Relaxed surfaces of PrBaRu4Si2As2 (P4/mmm)

Miller indices refer to the conventional cell with roughly a = 4.2 Å, c = 11.0 Å. A slab's termination, or an adsorbate's site, needn't be the most stable one. Unless it was free, the lattice is the bulk crystal's, which may come from another functional.

A (001) slab (4 As, 2 Ba, 2 Pr, 8 Ru and 4 Si atoms), relaxed in r2SCAN:
20
Lattice="5.9391 0 0 0 5.9391 0 0 0 26.847" pbc="T T F"
Ba 2.97 0 8.334
As 0 0 9.747
As 2.97 2.97 9.747
Ru 1.468 1.501 10.966
Ru 4.471 1.501 10.966
Ru 1.468 4.438 10.966
Ru 4.471 4.438 10.966
Si 2.97 0 12.052
Si 0 2.97 12.113
Pr 0 0 13.423
Pr 2.97 2.97 13.423
Si 2.97 0 14.734
Si 0 2.97 14.795
Ru 1.501 1.468 15.881
Ru 4.438 1.468 15.881
Ru 1.501 4.471 15.881
Ru 4.438 4.471 15.881
As 0 0 17.1
As 2.97 2.97 17.1
Ba 0 2.97 18.513

A (112) slab (8 As, 4 Ba, 4 Pr, 16 Ru and 8 Si atoms), relaxed in r2SCAN:
40
Lattice="5.9391 0 0 0 12.5423 0 0 0 25.4128" pbc="T T F"
As 0 2.982 7.909
Si 0 10.038 8.33
Ba 2.97 4.905 8.523
Pr 2.97 11.197 8.778
Ru 1.561 1.482 8.857
Ru 4.378 1.482 8.857
Ru 1.54 8.428 9.013
Ru 4.399 8.428 9.013
As 0 6.617 9.516
Si 0 12.35 9.495
As 2.97 1.885 10.734
Si 2.97 8.638 10.839
Ru 1.473 0.074 11.349
Ru 4.466 0.074 11.349
Ba 0 3.485 11.312
Ru 1.479 6.868 11.435
Ru 4.46 6.868 11.435
Pr 0 9.736 11.412
Si 2.97 10.937 12.134
As 2.97 5.133 12.166
As 0 0.378 13.247
Si 0 7.117 13.279
Pr 2.97 8.318 14.001
Ru 1.491 11.186 13.978
Ru 4.448 11.186 13.978
Ba 2.97 2.026 14.1
Ru 1.497 5.438 14.063
Ru 4.442 5.438 14.063
Si 0 9.416 14.573
As 0 3.627 14.679
Si 2.97 5.704 15.917
As 2.97 11.437 15.897
Ru 1.43 9.625 16.399
Ru 4.509 9.625 16.399
Ru 1.409 4.029 16.556
Ru 4.53 4.029 16.556
Pr 0 6.857 16.635
Ba 0 0.607 16.89
Si 2.97 8.016 17.083
As 2.97 2.529 17.503

A (101) slab (6 As, 3 Ba, 3 Pr, 12 Ru and 6 Si atoms), relaxed in r2SCAN with the first 13 atoms held:
30
Lattice="4.1996 0 0 0 11.8183 0 0 0 27.7894" pbc="T T F"
Si 2.1 10.839 11.641
As 0 5.414 11.825
Ru 0 0.065 12.038
Ru 2.1 6.53 12.25
Ba 2.1 2.925 13.126
Pr 0 8.834 13.126
Ru 2.1 11.137 14.001
Ru 0 5.784 14.213
As 0 0.435 14.426
Si 2.1 6.829 14.61
Si 2.1 9.347 15.567
As 0 3.922 15.751
Ru 0 10.391 15.964
As 0 7.199 7.881
Ru 2.1 8.121 8.488
Pr 0 10.457 9.145
Ba 2.1 4.694 9.21
Ru 2.1 0.734 10.125
As 0 1.79 10.118
Ru 0 7.328 10.316
Si 2.1 8.377 10.778
Ru 2.1 5.025 16.155
Pr 0 7.341 17.095
Ba 2.1 1.396 17.197
Ru 2.1 9.636 17.903
Ru 0 4.392 18.06
As 0 10.746 18.377
Si 2.1 5.369 18.502
Si 2.1 7.79 19.388
Ru 0 8.801 19.727

A (213) slab (14 As, 7 Ba, 7 Pr, 28 Ru and 14 Si atoms), relaxed in r2SCAN:
70
Lattice="9.3905 0 0 -1.8781 12.4009 0 0 0 26.9452" pbc="T T F"
Ru -0.679 11.259 8.074
Ba 1.134 7.733 8.346
Si 6.609 12.122 8.35
Ru 0.214 4.244 8.412
As 7.596 5.581 8.404
As 3.649 10.075 8.411
Pr 1.82 1.596 8.496
Si 4.562 3.268 8.869
Ru 1.827 11.423 8.954
Ru 2.75 4.638 9.153
Ru 4.676 11.872 9.577
Ru 5.658 5.097 9.777
Ba 6.524 8.722 9.789
Si 4.697 0.951 9.908
Pr 7.58 2.564 9.962
As 3.774 6.63 10.065
As 0 10.763 10.3
Si 0.961 4.09 10.55
Ru 7.514 12.31 10.493
Ru 8.468 5.575 10.644
Ru 2.834 0.367 11.315
Ru 1.903 6.039 11.519
Si 0.946 1.763 11.667
As 0.021 7.502 11.757
Ba 2.847 9.595 11.782
As 5.602 11.706 11.817
Pr 3.743 3.415 11.883
Si 6.579 5.023 11.976
Ru 5.631 0.811 12.098
Ru 4.696 6.443 12.301
Ru 8.435 1.215 12.952
Ru 7.507 6.908 13.098
Si 6.569 2.654 13.247
As 5.616 8.372 13.42
As 3.775 0.161 13.525
Pr 0 4.267 13.473
Ba -0.939 10.467 13.473
Si 2.821 5.879 13.698
Ru 1.884 1.625 13.847
Ru 0.955 7.318 13.993
Ru 4.695 2.09 14.644
Ru 3.76 7.722 14.848
Si 2.811 3.51 14.97
Pr 5.648 5.119 15.062
As 1.91 9.228 15.128
As -0.021 1.031 15.188
Ba 4.665 11.339 15.163
Si -0.946 6.77 15.278
Ru 7.487 2.494 15.426
Ru 6.556 8.167 15.63
Ru 0.922 2.958 16.301
Si 8.43 4.444 16.395
Ru -0.002 8.624 16.452
As 7.513 10.171 16.645
As 5.617 1.903 16.88
Pr 1.811 5.969 16.984
Si 4.693 7.582 17.037
Ru 3.733 3.436 17.168
Ba 0.988 12.212 17.156
Ru 2.837 9.062 17.368
Ru 6.64 3.896 17.793
Ru 5.685 9.511 17.991
Si 4.828 5.266 18.076
Pr 7.571 6.938 18.449
As 1.794 2.952 18.541
Ru -0.214 4.289 18.534
As 3.864 10.859 18.534
Ba 8.257 0.8 18.599
Si 0.904 8.812 18.595
Ru -1.199 9.675 18.871

A (102) slab (16 As, 8 Ba, 8 Pr, 32 Ru and 16 Si atoms), relaxed in r2SCAN:
80
Lattice="8.3991 0 0 0 13.8774 0 0 0 29.1722" pbc="T T F"
Pr 0 0.171 8.214
Ru 0 10.845 8.319
Ru 4.2 10.803 8.294
Si 2.1 11.689 8.918
Si 6.299 11.689 8.918
As 0 8.523 9.012
As 4.2 8.54 9.002
As 0 2.994 9.508
Ru 2.089 1.993 9.608
Ru 6.31 1.993 9.608
Ba 2.099 5.819 9.623
Ba 6.301 5.819 9.623
Ru 2.092 9.466 9.78
Ru 6.307 9.466 9.78
As 4.2 2.975 9.996
Si 2.13 13.738 10.519
Si 6.269 13.738 10.519
Ru 0 0.761 11.155
Ru 4.2 0.805 11.177
Pr 4.2 11.391 11.25
Pr 0 11.406 11.281
Ru 0 8.131 11.401
Ru 4.2 8.147 11.404
Si 2.095 9.021 12.105
Si 6.305 9.021 12.105
As 0 5.886 12.314
As 4.2 5.913 12.32
Ba 2.094 3.123 12.828
Ba 6.305 3.123 12.828
Ru 2.101 13.332 12.841
Ru 6.298 13.332 12.841
Ru 2.099 6.847 13.05
Ru 6.3 6.847 13.05
As 0 0.382 13.546
As 4.2 0.393 13.549
Si 2.096 11.147 13.78
Si 6.303 11.147 13.78
Ru 0 12.036 14.471
Ru 4.2 12.022 14.459
Pr 0 8.789 14.587
Pr 4.2 8.799 14.586
Ru 0 5.565 14.713
Ru 4.2 5.552 14.701
Si 2.103 6.44 15.392
Si 6.296 6.44 15.392
As 0 3.317 15.623
As 4.2 3.329 15.627
Ru 2.1 10.741 16.123
Ru 6.299 10.741 16.123
Ba 2.105 0.588 16.344
Ba 6.294 0.588 16.344
Ru 2.098 4.256 16.331
Ru 6.301 4.256 16.331
As 0 11.674 16.852
As 4.2 11.702 16.858
Si 2.105 8.567 17.067
Si 6.294 8.567 17.067
Ru 0 9.441 17.768
Ru 4.2 9.457 17.771
Pr 0 6.197 17.922
Pr 4.2 6.182 17.891
Ru 0 2.905 17.995
Ru 4.2 2.949 18.017
Si 2.069 3.85 18.654
Si 6.33 3.85 18.654
As 0 0.736 19.176
Ru 2.108 8.121 19.393
Ru 6.291 8.121 19.393
Ba 2.101 11.769 19.549
Ba 6.298 11.769 19.549
Ru 2.111 1.717 19.564
Ru 6.288 1.717 19.564
As 4.2 0.716 19.664
As 0 9.047 20.17
As 4.2 9.064 20.16
Si 2.099 5.898 20.254
Si 6.3 5.898 20.254
Ru 4.2 6.743 20.853
Ru 0 6.785 20.878
Pr 4.2 3.54 20.958

A (215) slab (16 As, 8 Ba, 8 Pr, 32 Ru and 16 Si atoms), relaxed in r2SCAN:
80
Lattice="9.3905 0 0 0 14.4989 0 0 0 27.6938" pbc="T T F"
As 0.059 8.477 7.959
Ru 2.086 7.241 8.293
Ba 8.54 11.674 8.843
Pr 3.678 4.747 8.936
Si 6.419 6.426 8.922
Ru 4.621 7.833 8.883
Ru 3.1 1.989 9.175
Si 0.984 2.863 9.235
As 5.625 10.008 9.24
Ru 7.515 8.414 9.385
As 7.455 0.859 9.651
Ru 5.622 2.304 9.98
Pr 0.07 5.997 10.134
Ru 0.969 9.092 10.105
Ba 4.7 13.259 10.201
Si 2.848 7.636 10.387
Ru 8.442 2.891 10.477
Si 6.582 4.414 10.469
As 1.885 11.292 10.674
Ru 3.76 9.778 10.8
Ru 1.885 3.577 11.281
As 3.776 2.038 11.445
Si 8.468 8.897 11.525
Ru 6.575 10.355 11.465
Ba 0.924 0.07 11.587
Pr 5.628 7.315 11.789
Ru 4.716 4.21 11.969
Si 2.825 5.652 12
As 7.534 12.493 12.093
Ru 0.014 10.985 12.193
Ru 7.522 4.821 12.623
As 9.36 3.298 12.703
Si 4.687 10.155 12.925
Ru 2.793 11.604 12.914
Ba 6.613 1.249 13.094
Pr 1.867 8.508 13.198
Si 8.462 6.893 13.32
Ru 0.923 5.416 13.384
As 3.719 13.719 13.535
Ru 5.627 12.237 13.553
Ru 3.764 6.009 14.141
As 5.671 4.527 14.159
Ru 8.467 12.83 14.31
Si 0.928 11.353 14.373
Pr 7.524 9.738 14.496
Ba 2.778 2.499 14.6
Ru 6.597 6.642 14.78
Si 4.703 8.091 14.769
As 0.031 0.449 14.991
Ru 1.868 13.424 15.071
Ru 9.377 7.261 15.501
As 1.856 5.753 15.601
Si 6.565 12.594 15.694
Ru 4.674 14.036 15.725
Pr 3.762 10.931 15.905
Ba 8.466 3.677 16.107
As 5.614 1.709 16.249
Ru 2.816 7.89 16.228
Si 0.922 9.349 16.169
Ru 7.506 0.17 16.413
Ru 5.63 8.468 16.894
As 7.506 6.954 17.019
Ru 0.949 0.856 17.217
Si 2.809 13.832 17.225
Si 6.543 10.61 17.307
Ba 4.691 4.987 17.493
Ru 8.422 9.154 17.589
Pr 9.321 12.248 17.56
Ru 3.768 1.443 17.714
As 1.936 2.888 18.043
Ru 1.876 9.831 18.309
Si 8.406 0.885 18.459
Ru 6.291 1.758 18.519
As 3.765 8.238 18.454
Ru 4.769 10.413 18.811
Si 2.971 11.82 18.771
Pr 5.713 13.499 18.758
Ba 0.85 6.572 18.851
Ru 7.305 11.005 19.401
As 9.331 9.769 19.735

A (203) slab (12 As, 6 Ba, 6 Pr, 24 Ru and 12 Si atoms), relaxed in r2SCAN with the first 24 atoms held:
60
Lattice="4.1996 0 0 0 25.4336 0 0 0 27.9651" pbc="T T F"
Ba 2.1 13.354 11.857
Si 2.1 5.306 12.102
Ru 2.1 9.657 12.165
Ru 0 22.374 12.165
As 0 2.258 12.781
As 0 10.694 12.757
Pr 0 19.193 12.769
Ru 2.1 3.295 13.372
Si 2.1 7.646 13.436
Ru 0 16.012 13.372
Ba 2.1 25.031 13.681
Si 2.1 16.983 13.926
Ru 0 8.617 13.99
Ru 2.1 21.334 13.99
Pr 0 5.436 14.593
As 0 13.934 14.605
As 0 22.371 14.581
Ru 0 2.255 15.196
Ru 2.1 14.972 15.196
Si 2.1 19.323 15.26
Ba 2.1 11.274 15.505
Si 2.1 3.226 15.75
Ru 2.1 7.577 15.814
Ru 0 20.293 15.814
Ru 0 6.456 8.071
Si 2.1 7.408 8.553
As 0 4.326 9.107
Ru 2.1 5.358 9.745
Si 2.1 9.669 9.799
Ru 0 18.187 9.925
Ba 2.1 1.791 10.126
Ru 0 10.568 10.395
Si 2.1 19.111 10.425
Ru 2.1 23.437 10.513
As 0 24.434 10.821
Pr 0 7.519 10.891
As 0 16.033 10.929
Ru 0 4.327 11.545
Ru 2.1 17.052 11.579
Si 2.1 21.392 11.61
As 0 8.608 16.423
Pr 0 17.117 16.43
As 0 0.279 16.826
Ru 2.1 1.321 17.004
Si 2.1 5.524 16.978
Ru 0 13.854 17.02
Ba 2.1 22.852 17.211
Si 2.1 14.896 17.515
Ru 0 6.479 17.601
Ru 2.1 19.212 17.635
As 0 20.252 18.247
Pr 0 3.233 18.303
As 0 11.87 18.665
Ru 2.1 12.967 18.793
Si 2.1 17.12 18.828
Ba 2.1 8.907 19.115
Ru 2.1 5.41 19.279
Ru 0 18.06 19.283
Pr 0 14.768 19.879
As 0 6.218 20.032

A (304) slab (18 As, 9 Ba, 9 Pr, 36 Ru and 18 Si atoms), relaxed in r2SCAN with the first 39 atoms held:
90
Lattice="4.1996 0 0 0 37.1551 0 0 0 29.1815" pbc="T T F"
Ru 2.1 5.757 12.186
Ru 0 11.102 12.541
As 0 24.869 12.457
Ba 2.1 2.079 12.676
Ru 0 30.21 12.81
As 0 16.444 12.894
Ru 2.1 35.556 13.165
Pr 0 7.955 13.3
Si 2.1 21.858 13.285
Si 2.1 31.207 13.315
Ru 2.1 17.509 13.434
As 0 36.621 13.705
Ru 0 22.854 13.79
Ba 2.1 13.831 13.924
Ru 0 4.807 14.059
As 0 28.196 14.143
Ru 2.1 10.153 14.414
Pr 0 19.707 14.549
Si 2.1 33.61 14.533
Si 2.1 5.804 14.564
Ru 2.1 29.261 14.683
As 0 11.218 14.954
Ru 0 34.607 15.038
Ba 2.1 25.583 15.173
Ru 0 16.56 15.307
As 0 2.793 15.392
Ru 2.1 21.905 15.663
Si 2.1 8.207 15.782
Si 2.1 17.556 15.812
Pr 0 31.459 15.797
Ru 2.1 3.858 15.932
As 0 22.97 16.203
Ru 0 9.204 16.287
Ba 2.1 0.18 16.421
As 0 14.545 16.64
Ru 0 28.312 16.556
Ru 2.1 33.657 16.911
Pr 0 6.056 17.046
Si 2.1 19.959 17.03
As 0 6.909 7.909
Pr 0 35.536 8.477
Ru 2.1 7.752 8.621
Ba 2.1 4.268 8.954
As 0 18.741 9.151
Ru 0 32.277 9.234
Ru 2.1 0.228 9.474
As 0 1.331 9.548
Pr 0 9.99 9.515
Si 2.1 33.238 9.643
Ru 2.1 19.542 9.888
Ba 2.1 16.044 10.224
Ru 0 6.762 10.347
As 0 30.139 10.374
Ru 2.1 11.938 10.727
Pr 0 21.703 10.745
As 0 13.003 10.826
Si 2.1 35.52 10.846
Si 2.1 7.748 10.925
Ru 2.1 31.207 10.937
Ru 0 36.586 11.289
Ba 2.1 27.623 11.547
As 0 4.695 11.627
Ru 0 18.525 11.603
Ru 2.1 23.797 12.043
Pr 0 33.355 12.04
Si 2.1 10.064 12.078
Si 2.1 19.504 12.181
Si 2.1 29.32 17.061
Ru 2.1 15.601 17.158
Ru 0 20.963 17.537
As 0 34.703 17.49
Ru 0 3.027 17.742
Ba 2.1 11.882 17.815
As 0 26.334 18.025
Ru 2.1 8.252 18.131
Si 2.1 31.65 18.145
Si 2.1 3.952 18.292
Pr 0 17.804 18.347
Ru 2.1 27.344 18.273
Ru 0 32.598 18.601
As 0 9.303 18.726
Ba 2.1 23.57 18.827
Ru 0 14.776 18.987
Si 2.1 6.259 19.4
Ru 2.1 20.017 19.385
Si 2.1 15.705 19.53
Ru 0 7.22 19.849
As 0 21.079 19.973
Si 2.1 18.022 20.671
Ru 0 18.999 21.108

A (113) slab (20 As, 10 Ba, 10 Pr, 40 Ru and 20 Si atoms), relaxed in r2SCAN:
100
Lattice="11.8782 0 0 2.9695 14.1915 0 0 0 27.3578" pbc="T T F"
Ba 11.878 3.813 7.524
Si 3.027 7.694 8.453
Si 8.849 7.689 8.456
Ru 1.521 5.981 8.849
Ru 4.527 5.97 8.835
Ru 7.348 5.966 8.835
Ru 10.357 5.977 8.848
As 3.028 4.063 8.991
As 8.849 4.061 8.991
As 2.907 13.135 8.966
As 8.967 13.082 8.961
Pr 11.88 8.692 9.051
Pr 5.936 8.774 9.123
Ru 10.503 11.42 9.651
Ru 13.257 11.449 9.653
Ru 4.455 11.493 9.694
Ru 7.414 11.461 9.688
Ba 3.035 0.667 9.961
Ba 8.849 0.681 9.958
Si 2.955 9.708 10.014
Si 8.922 9.685 10.02
Si 11.878 5.776 10.618
Si 5.938 5.829 10.678
Ru 1.5 3.939 10.902
Ru 10.379 3.938 10.901
Ru 4.463 3.967 10.934
Ru 7.414 3.967 10.934
As 11.88 2.086 11.242
As 5.938 2.097 11.274
Pr 2.987 6.771 11.434
Pr 8.89 6.769 11.436
As 5.939 11.504 11.547
As 11.877 11.493 11.598
Ru 4.437 9.617 11.886
Ru 7.439 9.612 11.89
Ru 10.393 9.596 11.88
Ru 13.363 9.6 11.876
Si 11.879 7.793 12.317
Si 5.937 7.831 12.354
Ba 2.972 12.927 12.426
Ba 8.906 12.921 12.42
Si 2.973 3.845 12.775
Si 8.906 3.845 12.774
Ru 1.487 2.021 13.153
Ru 4.46 2.035 13.183
Ru 7.417 2.038 13.182
Ru 10.393 2.024 13.153
As 2.982 0.187 13.564
As 8.897 0.192 13.56
Pr 5.939 4.884 13.705
Pr 11.878 4.858 13.653
As 8.92 9.55 13.797
As 2.957 9.555 13.794
Ru 4.452 7.721 14.205
Ru 7.424 7.718 14.205
Ru 10.4 7.704 14.175
Ru 13.357 7.707 14.175
Si 2.966 5.897 14.583
Si 8.912 5.897 14.584
Ba 5.937 11.007 14.931
Ba 11.88 11.012 14.938
Si 5.938 1.949 15.041
Si 11.88 1.911 15.003
Ru 1.502 0.125 15.471
Ru 4.454 0.142 15.482
Ru 7.425 0.146 15.478
Ru 10.378 0.13 15.468
As 2.97 12.429 15.811
As 8.91 12.441 15.76
Pr 2.952 2.971 15.924
Pr 8.927 2.973 15.922
As 11.88 7.645 16.084
As 5.937 7.656 16.116
Ru 1.477 5.775 16.423
Ru 10.403 5.775 16.424
Ru 4.439 5.803 16.455
Ru 7.438 5.804 16.457
Si 11.879 3.913 16.679
Si 5.939 3.966 16.739
Si 2.984 0.034 17.344
Si 8.895 0.057 17.338
Ba 2.904 9.075 17.397
Ba 8.969 9.061 17.4
Ru 4.453 12.441 17.664
Ru 7.53 12.484 17.705
Ru 10.283 12.514 17.707
Ru 13.373 12.473 17.67
Pr 11.881 0.968 18.235
Pr 5.937 1.05 18.306
As 2.911 5.679 18.366
As 8.968 5.681 18.367
As 6.001 10.799 18.392
As 11.82 10.852 18.397
Ru 1.413 3.772 18.523
Ru 4.418 3.761 18.509
Ru 7.46 3.765 18.51
Ru 10.469 3.776 18.522
Si 2.912 2.048 18.905
Si 8.968 2.053 18.902
Ba 5.939 5.929 19.834

A (225) slab (18 As, 9 Ba, 9 Pr, 36 Ru and 18 Si atoms), relaxed in r2SCAN with the first 35 atoms held:
90
Lattice="5.9391 0 0 2.9695 26.6195 0 0 0 27.1614" pbc="T T F"
As 2.97 1.163 11.54
Si 2.97 17.22 11.597
Ba 5.939 12.097 11.732
Si 2.97 6.974 11.867
As 2.97 23.031 11.924
Ru 4.454 15.464 12.206
Ru 7.424 15.464 12.206
Pr 5.939 18.338 12.348
Ru 4.454 21.211 12.491
Ru 7.424 21.211 12.491
Si 5.939 3.082 12.829
As 2.97 13.645 12.772
Ba 5.939 24.579 12.965
Si 2.97 19.456 13.1
As 5.939 8.893 13.157
Ru 1.485 1.326 13.438
Ru 4.454 1.326 13.438
Pr 2.97 4.2 13.581
Ru 1.485 7.073 13.723
Ru 4.454 7.073 13.723
As 2.97 26.127 14.005
Si 5.939 15.563 14.062
Ba 2.97 10.441 14.197
Si 5.939 5.318 14.332
As 5.939 21.374 14.389
Ru 4.454 13.808 14.671
Ru 7.424 13.808 14.671
Pr 2.97 16.681 14.813
Ru 4.454 19.555 14.955
Ru 7.424 19.555 14.955
As 5.939 11.989 15.237
Si 2.97 1.426 15.294
Ba 2.97 22.922 15.429
As 2.97 7.236 15.621
Si 5.939 17.799 15.564
Si 5.939 6.379 8.071
As 5.939 11.976 8.241
Ru 1.552 4.737 8.641
Ru 4.387 4.737 8.641
Pr 2.97 7.498 8.601
Ru 1.587 10.378 8.943
Ru 4.352 10.378 8.943
Ba 2.97 13.832 9.048
As 5.939 2.914 9.053
Si 5.939 18.838 9.274
Si 5.939 8.637 9.378
As 5.939 24.397 9.411
Ru 4.432 17.157 9.826
Ru 7.447 17.157 9.826
Pr 2.97 19.942 9.8
Ru 4.395 22.752 10.071
Ru 7.483 22.752 10.071
Ba 2.97 26.254 10.21
As 5.939 15.321 10.271
Si 2.97 4.793 10.478
Si 5.939 21.047 10.618
As 2.97 10.597 10.871
Ru 1.488 2.982 10.969
Ru 4.451 2.982 10.969
Pr 5.939 5.815 11.088
Ru 1.472 8.722 11.251
Ru 4.467 8.722 11.251
Ru 4.445 26.303 15.901
Ru 7.433 26.303 15.901
Pr 5.939 2.552 16.03
Ru 1.475 5.429 16.196
Ru 4.464 5.429 16.196
As 5.939 24.431 16.34
Si 2.97 13.937 16.547
Si 2.97 3.632 16.73
Ba 5.939 8.824 16.687
As 2.97 19.684 16.891
Ru 1.441 12.217 17.082
Ru 4.498 12.217 17.082
Pr 5.939 15.052 17.35
Ru 4.474 17.848 17.333
Ru 7.404 17.848 17.333
As 2.97 10.537 17.776
Si 2.97 26.402 17.77
Si 2.97 16.163 17.888
As 5.939 5.551 18.138
Ba 5.939 21.19 18.106
Ru 4.512 24.66 18.22
Ru 7.366 24.66 18.22
Ru 1.482 3.655 18.523
Ru 4.457 3.655 18.523
Pr 2.97 0.839 18.585
As 2.97 23.02 18.928
Si 5.939 1.97 19.104
Ba 2.97 6.357 19.247

A (214) slab (14 As, 7 Ba, 7 Pr, 28 Ru and 14 Si atoms), relaxed in r2SCAN with the first 26 atoms held:
70
Lattice="9.3905 0 0 3.7562 13.3593 0 0 0 26.5039" pbc="T T F"
As 11.269 10.418 11.278
Ru 4.695 3.243 11.615
Si 2.817 4.695 11.763
Pr 5.634 6.337 11.783
Si 8.451 7.979 11.802
Ru 6.573 9.431 11.95
As 9.391 2.255 12.287
Ru 7.512 3.771 12.392
Ba 6.573 0.185 12.559
Ru 9.391 9.959 12.726
As 7.512 11.474 12.831
Ru 10.33 4.299 13.168
Si 8.451 5.751 13.317
Pr 11.269 7.393 13.336
Si 4.695 9.035 13.355
Ru 12.208 10.487 13.503
As 5.634 3.311 13.84
Ru 3.756 4.827 13.945
Ba 2.817 1.241 14.112
Ru 5.634 11.015 14.279
As 3.756 12.53 14.384
Ru 6.573 5.355 14.721
Si 4.695 6.807 14.87
Pr 7.512 8.449 14.889
Si 10.33 10.091 14.908
Ru 8.451 11.543 15.056
Ba 2.869 9.81 7.93
As 9.423 8.081 8.166
Ru 2.089 6.808 8.284
Ru 3.092 1.382 8.597
Pr 3.726 4.121 8.694
Si 0.966 2.213 8.769
Si 6.466 5.844 8.847
Ru 4.662 7.249 9.004
As 7.451 0.152 9.068
Ru 5.617 1.58 9.473
Ba 8.491 11.332 9.463
Ru 7.521 7.774 9.599
As 5.663 9.384 9.667
Ru 8.442 2.106 10.044
Pr 9.442 5.271 10.074
Si 6.592 3.622 10.188
Si 2.839 6.9 10.424
Ru 10.331 8.357 10.395
As 3.753 1.139 10.866
Ru 1.878 2.717 10.861
Ba 4.666 12.506 10.925
Ru 3.781 8.945 11.177
As 1.872 4.394 15.395
Ru 9.371 5.865 15.487
As 5.642 0.302 15.799
Ru 11.265 12.086 15.794
Ba 8.525 2.325 15.954
Si 10.3 7.923 16.227
Ru 2.801 6.455 16.267
Si 6.567 11.123 16.489
Pr 3.689 9.504 16.637
Ru 4.71 12.632 16.623
As 7.492 5.43 16.994
Ru 5.625 7.017 17.065
Ru 7.572 13.146 17.218
Ba 4.479 3.521 17.37
As 1.99 1.191 17.546
Ru 8.516 7.525 17.665
Si 6.722 8.934 17.807
Si 12.181 12.514 17.893
Pr 9.472 10.617 17.996
Ru 6.316 0.045 18.065
Ru 11.069 8.035 18.348
As 3.708 6.777 18.475

A (314) slab (18 As, 9 Ba, 9 Pr, 36 Ru and 18 Si atoms), relaxed in r2SCAN:
90
Lattice="12.5423 0 0 2.8123 12.979 0 0 0 26.5421" pbc="T T F"
As 5.392 0.314 8.051
Si 10.083 9.904 8.147
Ru 8.415 8.379 8.209
Ru 7.005 2.116 8.275
Ba 3.727 3.54 8.456
Pr 9.94 3.228 8.671
As 1.669 6.414 8.758
Ru 12.658 4.752 9.229
Si 8.649 6.262 9.223
As 6.553 9.464 9.182
Si 12.316 9.632 9.193
Ru 8.381 11.145 9.165
Ru 13.893 11.42 9.23
Ru 7.028 4.55 9.335
Ba 5.011 12.552 9.585
Pr 11.166 12.63 9.573
As 12.861 2.477 9.813
Ru 11.136 0.859 10.207
Ru 12.655 7.493 10.193
Ru 5.514 0.88 10.372
As 5.167 5.689 10.432
Si 10.95 5.807 10.367
Ru 6.882 7.35 10.379
Si 7.268 2.527 10.491
Ba 3.456 8.701 10.607
Pr 9.708 8.723 10.951
Ru 11.255 3.64 11.423
Ru 12.645 10.177 11.437
Ru 6.847 10.081 11.526
Si 8.556 11.745 11.457
As 14.433 11.792 11.462
As 3.71 1.948 11.587
Si 9.552 1.991 11.576
Ru 5.473 3.596 11.598
Ba 2.01 5.009 11.975
Pr 8.363 5.003 12.122
As 12.982 8.07 12.534
Ru 11.243 6.391 12.638
Si 7.116 7.975 12.636
Ru 12.614 12.873 12.633
Si 10.909 11.22 12.67
Ru 6.826 12.806 12.695
Ru 5.451 6.293 12.763
As 5.086 11.142 12.8
Ba 0.647 1.219 13.271
Pr 6.918 1.219 13.271
As 11.561 4.274 13.742
Ru 9.821 2.61 13.847
Ru 11.197 9.124 13.779
Ru 4.033 2.544 13.909
Si 5.739 4.197 13.872
Si 9.532 7.441 13.906
Ru 5.404 9.025 13.904
As 3.666 7.347 14.008
Pr 8.285 10.413 14.42
Ba 14.637 10.407 14.567
Ru 11.174 11.821 14.944
Si 4.283 0.447 14.966
As 10.125 0.49 14.955
Ru 9.8 5.335 15.016
As 2.215 3.625 15.081
Si 8.092 3.672 15.085
Ru 4.002 5.239 15.106
Ru 5.392 11.777 15.119
Pr 6.939 6.693 15.591
Ba 13.192 6.715 15.935
As 11.481 9.727 16.11
Si 9.38 12.889 16.051
Ru 8.321 1.557 16.17
Ru 9.765 8.066 16.164
Si 5.698 9.609 16.175
Ru 2.699 1.579 16.335
Ru 3.993 7.923 16.35
As 3.787 12.939 16.729
Pr 5.482 2.787 16.969
Ba 11.636 2.865 16.957
Ru 9.619 10.866 17.207
Ru 2.755 3.996 17.312
Si 4.331 5.784 17.349
Si 7.999 9.154 17.319
Ru 3.99 10.664 17.313
Ru 8.266 4.271 17.377
As 10.095 5.952 17.36
As 2.437 9.002 17.785
Pr 6.708 12.189 17.871
Ba 12.921 11.877 18.087
Ru 6.83 0.321 18.267
Ru 8.232 7.037 18.333
Si 6.565 5.512 18.395
As 8.444 2.123 18.491
